Relaxed surfaces of IrW (P2/m)

Miller indices refer to the conventional cell with roughly a = 4.8 Å, b = 2.8 Å, c = 17.8 Å, beta = 90.2°. A slab's termination, or an adsorbate's site, needn't be the most stable one. Unless it was free, the lattice is the bulk crystal's, which may come from another functional.

A (001) slab (8 Ir and 8 W atoms), relaxed in PBEsol:
16
Lattice="2.7517 0 0 0 4.8099 0 0 0 30.3453" pbc="T T F"
Ir 0 0.721 7.421
Ir 1.376 3.115 7.421
W 1.376 1.523 9.542
W 0 3.932 9.481
Ir 0 0.777 11.8
W 1.376 3.17 11.908
W 1.376 1.533 14.046
Ir 0 3.93 14.07
Ir 0 0.788 16.276
W 1.376 3.185 16.299
W 1.376 1.548 18.437
Ir 0 3.942 18.545
W 1.376 3.195 20.804
W 0 0.786 20.864
Ir 1.376 1.603 22.925
Ir 0 3.997 22.924
